Relaxed structures from a DFT study of C2 adsorbed on Hf/N-terminated HfN(100)

They can include metastable forms and reference structures, such as a clean host or a free molecule. Learned potentials proposed many of the starting structures, and made any amorphous part.

A slab (C2Hf40N40), relaxed in rev-vdW-DF2 with the first 40 atoms held:
82
Lattice="10.1277 0 0 0 10.1277 0 0 0 22.5" pbc="T T F"
N 0.01 0 6
Hf 5.074 0 6
N 3.048 1.013 6
Hf 8.112 1.013 6
Hf 1.023 2.026 6
N 6.087 2.026 6
Hf 4.061 3.038 6
N 9.125 3.038 6
N 2.035 4.051 6
Hf 7.099 4.051 6
Hf 0.01 5.064 6
N 5.074 5.064 6
Hf 3.048 6.077 6
N 8.112 6.077 6
N 1.023 7.089 6
Hf 6.087 7.089 6
N 4.061 8.102 6
Hf 9.125 8.102 6
Hf 2.035 9.115 6
N 7.099 9.115 6
Hf 0.01 0 8.265
N 5.074 0 8.265
Hf 3.048 1.013 8.265
N 8.112 1.013 8.265
N 1.023 2.026 8.265
Hf 6.087 2.026 8.265
N 4.061 3.038 8.265
Hf 9.125 3.038 8.265
Hf 2.035 4.051 8.265
N 7.099 4.051 8.265
N 0.01 5.064 8.265
Hf 5.074 5.064 8.265
N 3.048 6.077 8.265
Hf 8.112 6.077 8.265
Hf 1.023 7.089 8.265
N 6.087 7.089 8.265
Hf 4.061 8.102 8.265
N 9.125 8.102 8.265
N 2.035 9.115 8.265
Hf 7.099 9.115 8.265
Hf 5.075 0.006 10.521
Hf 8.131 1.001 10.535
Hf 1.011 2.009 10.533
N 6.091 2.019 10.548
Hf 4.062 3.048 10.529
Hf 7.1 4.04 10.528
Hf 0.026 5.089 10.53
Hf 3.021 6.09 10.532
Hf 6.086 7.082 10.52
Hf 9.161 8.106 10.514
Hf 2.004 9.098 10.514
N 3.044 1.008 10.564
N 9.129 3.045 10.571
N 2.033 4.048 10.568
N 5.067 5.07 10.556
N 8.116 6.078 10.562
N 1.022 7.09 10.607
N 4.056 8.106 10.56
N 7.108 9.108 10.563
N 0.013 10.122 10.601
Hf 3.061 1.018 12.706
Hf 6.087 2.026 12.704
Hf 9.12 3.031 12.719
Hf 2.037 4.054 12.718
Hf 5.077 5.056 12.706
Hf 8.099 6.069 12.704
Hf 4.072 8.104 12.702
N 9.056 8.069 12.692
N 2.112 9.129 12.692
Hf 7.093 9.113 12.704
N 0.012 5.074 12.83
N 3.037 6.084 12.83
N 6.088 7.085 12.846
N 5.072 10.127 12.847
N 8.118 1.003 12.858
N 1.025 2.022 12.855
N 4.058 3.044 12.856
N 7.103 4.045 12.858
Hf 0.015 10.118 12.915
Hf 1.008 7.131 13.063
C 0.414 8.915 14.831
C 0.803 7.752 15.145

A slab (C2Hf40N40), relaxed in rev-vdW-DF2 with the first 40 atoms held:
82
Lattice="10.1277 0 0 0 10.1277 0 0 0 22.5" pbc="T T F"
N 0.01 0 6
Hf 5.074 0 6
N 3.048 1.013 6
Hf 8.112 1.013 6
Hf 1.023 2.026 6
N 6.087 2.026 6
Hf 4.061 3.038 6
N 9.125 3.038 6
N 2.035 4.051 6
Hf 7.099 4.051 6
Hf 0.01 5.064 6
N 5.074 5.064 6
Hf 3.048 6.077 6
N 8.112 6.077 6
N 1.023 7.089 6
Hf 6.087 7.089 6
N 4.061 8.102 6
Hf 9.125 8.102 6
Hf 2.035 9.115 6
N 7.099 9.115 6
Hf 0.01 0 8.265
N 5.074 0 8.265
Hf 3.048 1.013 8.265
N 8.112 1.013 8.265
N 1.023 2.026 8.265
Hf 6.087 2.026 8.265
N 4.061 3.038 8.265
Hf 9.125 3.038 8.265
Hf 2.035 4.051 8.265
N 7.099 4.051 8.265
N 0.01 5.064 8.265
Hf 5.074 5.064 8.265
N 3.048 6.077 8.265
Hf 8.112 6.077 8.265
Hf 1.023 7.089 8.265
N 6.087 7.089 8.265
Hf 4.061 8.102 8.265
N 9.125 8.102 8.265
N 2.035 9.115 8.265
Hf 7.099 9.115 8.265
Hf 5.08 0.022 10.535
Hf 8.095 1.014 10.536
Hf 1.035 2.009 10.516
Hf 4.092 3.045 10.526
N 9.14 3.034 10.542
Hf 7.095 4.056 10.454
Hf 10.117 5.085 10.529
Hf 3.05 6.076 10.52
Hf 6.094 7.071 10.531
Hf 9.113 8.093 10.549
Hf 2.025 9.109 10.548
N 10.125 -0.001 10.552
N 3.061 1.017 10.561
N 6.091 2.029 10.625
N 2.037 4.047 10.569
N 5.076 5.066 10.612
N 8.106 6.079 10.627
N 1.016 7.085 10.567
N 4.07 8.104 10.572
N 7.088 9.112 10.582
N 7.235 3.984 12.501
Hf 0.016 0.001 12.704
Hf 3.046 1.001 12.711
Hf 9.145 3.026 12.684
Hf 2.048 4.052 12.706
Hf 0.994 7.093 12.725
Hf 4.047 8.087 12.715
Hf 7.097 9.139 12.734
N 5.075 0.028 12.849
N 1.03 2.024 12.84
N 4.014 3.024 12.782
N 6.067 7.148 12.787
N 8.104 1.028 12.865
Hf 6.076 2.152 12.95
Hf 5.098 5.053 12.876
N 10.122 5.058 12.851
N 3.046 6.072 12.851
N 9.098 8.086 12.866
N 2.029 9.108 12.871
Hf 8.005 6.016 12.952
C 6.122 3.828 14.755
C 6.698 4.968 14.753
